Relaxed structures: P63mc CdS(11-20) on P63/mmc K3As(0001)

3 cells of CdS(11-20) on 5 of K3As(0001), with [1-101] along [1-100]; the film is strained by +2.8% and −4.3% in the plane and +1.3% along its normal. The learned potential PET-MAD placed the film on the substrate, for up to three pairs of terminations. DFT then relaxed up to 6 Å on each side of the interface, with the rest of the substrate held and the rest of the film rigid, and the same atoms of each slab alone.

The interface (25 As, 54 Cd, 75 K and 54 S atoms), relaxed in r2SCAN+rVV10:
208
Lattice="0 9.9675 0 -14.3869 -4.9838 0 0 0 56" pbc="T T F"
K -14.38 -1.656 6.758
K -8.626 -1.656 6.758
K -11.503 3.327 6.758
K -5.748 3.327 6.758
K -2.871 8.311 6.758
K -14.381 -4.983 8.515
As -11.516 -3.329 8.51
K -11.503 0.001 8.515
K -5.749 0.001 8.515
As -8.638 1.655 8.51
As -2.884 1.655 8.51
K -8.626 4.985 8.515
K -2.871 4.985 8.515
As -5.761 6.639 8.51
As -0.006 6.639 8.51
K -8.633 -1.662 10.256
K -11.511 3.322 10.256
K -5.756 3.322 10.256
K -0.001 3.322 10.256
K -2.879 8.306 10.256
K -11.509 -3.322 11.94
K -8.632 1.661 11.94
K -2.877 1.661 11.94
K -5.755 6.645 11.94
K 0 6.645 11.94
As -8.632 -1.661 13.649
K -11.509 0 13.649
K -5.755 0 13.649
K 0 0 13.649
As -11.509 3.323 13.649
As -5.755 3.323 13.649
As 0 3.322 13.649
K -8.632 4.984 13.649
K -2.877 4.984 13.649
As -2.877 8.306 13.649
K -11.509 -3.322 15.358
K -8.632 1.661 15.358
K -2.877 1.661 15.358
K -5.755 6.645 15.358
K 0 6.645 15.358
K -8.632 -1.661 17.025
K -11.509 3.323 17.025
K -5.755 3.323 17.025
K 0 3.322 17.025
K -2.877 8.306 17.025
As -11.509 -3.322 18.734
K -11.509 0 18.734
K -5.755 0 18.734
K 0 0 18.734
As -8.632 1.661 18.734
As -2.877 1.661 18.734
K -8.632 4.984 18.734
K -2.877 4.984 18.734
As -5.755 6.645 18.734
As 0 6.645 18.734
K -8.632 -1.661 20.443
K -11.509 3.323 20.443
K -5.755 3.323 20.443
K 0 3.322 20.443
K -2.877 8.306 20.443
K -11.509 -3.322 22.11
K -8.632 1.661 22.11
K -2.877 1.661 22.11
K -5.755 6.645 22.11
K 0 6.645 22.11
As -8.632 -1.661 23.819
K -11.509 0 23.819
K -5.755 0 23.819
K 0 0 23.819
As -11.509 3.323 23.819
As -5.755 3.323 23.819
As 0 3.322 23.819
K -8.632 4.984 23.819
K -2.877 4.984 23.819
As -2.877 8.306 23.819
K -11.509 -3.322 25.528
K -8.632 1.661 25.528
K -2.877 1.661 25.528
K -5.755 6.645 25.528
K 0 6.645 25.528
K -11.49 2.95 27.266
K -5.832 3.405 27.413
K -2.918 8.193 27.435
K -14.281 -1.564 27.451
K -8.758 -1.439 27.571
As -8.663 1.776 28.614
As -0.13 6.604 28.593
As -2.608 1.552 28.651
K -8.899 5.065 28.831
K -14.245 4.898 28.873
As -5.801 6.69 28.861
As -11.603 -3.105 29.219
K -5.652 0.297 29.199
K -2.879 4.627 29.587
K -11.516 0.179 29.81
Cd -6.421 5.313 30.932
Cd -2.588 0.707 31.035
Cd -0.163 7.19 31.024
K -11.582 4.066 31.336
K -14.173 -2.49 31.398
K -7.303 -1.619 31.495
Cd -10.629 -2.714 31.625
K -8.234 2.165 31.648
K -3.531 7.285 31.558
S -8.776 5.3 32.114
S -0.378 9.479 32.079
S -4.678 0.051 32.314
S -4.538 4.361 32.263
S -9.781 -0.409 32.539
S -13.85 0.284 32.486
Cd -11.678 0.85 33.413
Cd -5.047 2.24 33.379
S -12.27 -2.917 34.148
S -2.055 2.739 34.312
Cd -13.522 4.801 34.303
S -6.723 -2.189 34.44
S -11.421 3.107 34.435
Cd -8.997 4.24 34.402
S -2.502 7.199 34.392
S -7.356 2.167 34.548
Cd -14.172 -1.169 34.598
Cd -3.417 4.904 34.57
Cd -4.434 -1.198 34.653
Cd -8.29 -0.266 34.683
Cd -11.034 -2.682 36.385
S -13.898 0.443 36.541
Cd -2.024 1.543 36.525
S -5.049 4.7 36.533
S -0.274 9.648 36.542
S -9.963 -0.333 36.572
S -4.325 0.464 36.562
Cd -11.627 1.614 36.554
S -9.194 5.483 36.567
Cd -6.866 6.506 36.567
Cd -1.273 7.302 36.553
Cd -5.986 2.373 36.681
S -12.283 -2.791 38.649
S -6.752 -2.024 38.648
Cd -14.061 -0.95 38.648
Cd -4.47 -0.95 38.648
Cd -8.486 -0.141 38.648
S -7.488 2.193 38.649
S -11.548 2.959 38.648
S -1.957 2.959 38.648
Cd -9.265 4.033 38.648
Cd -13.282 4.843 38.648
Cd -3.69 4.843 38.648
S -2.692 7.177 38.649
Cd -10.884 -2.632 40.751
S -9.886 -0.299 40.751
S -13.946 0.468 40.75
S -4.354 0.468 40.75
Cd -11.663 1.541 40.75
Cd -2.072 1.541 40.75
Cd -6.088 2.351 40.751
S -5.09 4.685 40.751
S -9.15 5.451 40.75
Cd -6.868 6.525 40.75
Cd -1.292 7.335 40.751
S -0.294 9.668 40.751
S -12.283 -2.791 42.853
S -6.752 -2.024 42.852
Cd -14.061 -0.95 42.853
Cd -4.47 -0.95 42.853
Cd -8.486 -0.141 42.853
S -7.488 2.193 42.853
S -11.548 2.959 42.852
S -1.957 2.959 42.852
Cd -9.265 4.033 42.853
Cd -13.282 4.843 42.853
Cd -3.69 4.843 42.853
S -2.692 7.177 42.853
Cd -10.836 -2.632 44.909
Cd -11.65 1.499 44.905
Cd -2.059 1.499 44.905
Cd -6.04 2.352 44.909
Cd -6.855 6.483 44.905
Cd -1.245 7.336 44.909
S -9.844 -0.297 44.983
S -13.95 0.438 44.972
S -4.358 0.437 44.972
S -5.049 4.687 44.983
S -9.154 5.421 44.972
S -0.253 9.671 44.983
S -12.24 -2.763 47.019
S -6.766 -2.083 47.02
S -7.445 2.22 47.019
S -11.562 2.901 47.02
S -1.971 2.901 47.02
S -2.649 7.204 47.019
Cd -14.088 -0.97 47.117
Cd -4.497 -0.97 47.117
Cd -8.43 -0.11 47.12
Cd -9.293 4.013 47.117
Cd -13.226 4.874 47.12
Cd -3.635 4.874 47.12
Cd -10.346 -2.588 48.664
Cd -11.671 0.987 48.659
Cd -2.079 0.987 48.659
Cd -5.551 2.396 48.664
Cd -6.875 5.971 48.659
Cd -0.755 7.38 48.664
S -9.693 -0.297 49.279
S -13.965 0.337 49.255
S -4.373 0.337 49.255
S -4.897 4.687 49.279
S -9.169 5.321 49.255
S -0.102 9.671 49.279

The strained slab of P63mc CdS(11-20) alone (54 Cd and 54 S atoms), relaxed in r2SCAN+rVV10:
108
Lattice="0 9.9675 0 -14.3869 -4.9838 0 0 0 30.24" pbc="T T F"
S -9.716 -0.298 6.593
S -13.988 0.334 6.615
S -4.397 0.335 6.614
S -4.92 4.686 6.592
S -9.192 5.318 6.615
S -0.124 9.669 6.591
Cd -10.362 -2.587 7.206
Cd -11.698 0.983 7.212
Cd -2.106 0.983 7.21
Cd -5.566 2.397 7.207
Cd -6.901 5.967 7.211
Cd -0.771 7.38 7.206
S -12.262 -2.763 8.85
S -6.793 -2.085 8.849
Cd -14.115 -0.974 8.754
Cd -4.524 -0.974 8.754
Cd -8.453 -0.109 8.752
S -11.589 2.899 8.85
S -1.997 2.898 8.849
Cd -9.32 4.01 8.754
Cd -13.25 4.874 8.752
Cd -3.659 4.874 8.752
S -7.467 2.221 8.85
S -2.672 7.204 8.85
S -9.868 -0.3 10.891
S -13.973 0.434 10.901
S -4.381 0.434 10.902
S -5.072 4.684 10.891
S -9.178 5.418 10.902
S -0.277 9.667 10.891
Cd -10.86 -2.634 10.961
Cd -11.675 1.498 10.965
Cd -2.083 1.497 10.964
Cd -6.064 2.35 10.961
Cd -6.879 6.481 10.965
Cd -1.269 7.334 10.961
S -12.307 -2.793 13.018
S -6.776 -2.027 13.017
Cd -14.084 -0.953 13.017
Cd -4.493 -0.953 13.017
Cd -8.509 -0.143 13.018
S -7.511 2.19 13.018
S -11.571 2.957 13.017
S -1.98 2.957 13.017
Cd -9.289 4.031 13.017
Cd -13.305 4.841 13.018
Cd -3.713 4.841 13.018
S -2.715 7.174 13.018
Cd -10.907 -2.635 15.12
S -9.909 -0.302 15.12
S -13.969 0.465 15.119
S -4.378 0.465 15.119
Cd -11.687 1.539 15.12
Cd -2.095 1.539 15.12
Cd -6.111 2.349 15.12
S -5.113 4.682 15.12
S -9.173 5.449 15.119
Cd -6.891 6.523 15.12
Cd -1.316 7.333 15.12
S -0.318 9.666 15.12
S -12.307 -2.793 17.222
S -6.776 -2.027 17.222
Cd -14.084 -0.953 17.222
Cd -4.493 -0.953 17.222
Cd -8.509 -0.143 17.222
S -7.511 2.19 17.222
S -11.571 2.957 17.222
S -1.98 2.957 17.222
Cd -9.289 4.031 17.222
Cd -13.305 4.841 17.222
Cd -3.713 4.841 17.222
S -2.715 7.174 17.222
Cd -10.859 -2.634 19.278
S -13.973 0.435 19.341
S -4.381 0.435 19.341
Cd -11.674 1.497 19.274
Cd -2.082 1.497 19.274
Cd -6.064 2.35 19.278
S -9.177 5.419 19.341
Cd -6.878 6.481 19.274
Cd -1.268 7.333 19.278
S -9.867 -0.299 19.352
S -5.072 4.684 19.352
S -0.276 9.668 19.352
S -12.264 -2.766 21.388
S -6.79 -2.086 21.389
S -7.468 2.218 21.388
S -11.585 2.898 21.389
S -1.994 2.898 21.389
S -2.672 7.202 21.388
Cd -14.111 -0.973 21.486
Cd -4.52 -0.973 21.486
Cd -8.454 -0.112 21.49
Cd -9.316 4.011 21.486
Cd -13.249 4.872 21.49
Cd -3.658 4.872 21.49
Cd -10.37 -2.59 23.034
Cd -11.694 0.985 23.028
Cd -2.103 0.985 23.028
Cd -5.574 2.393 23.034
Cd -6.898 5.968 23.028
Cd -0.778 7.377 23.034
S -9.716 -0.299 23.649
S -13.988 0.334 23.624
S -4.396 0.334 23.624
S -4.921 4.684 23.649
S -9.192 5.318 23.624
S -0.125 9.668 23.649
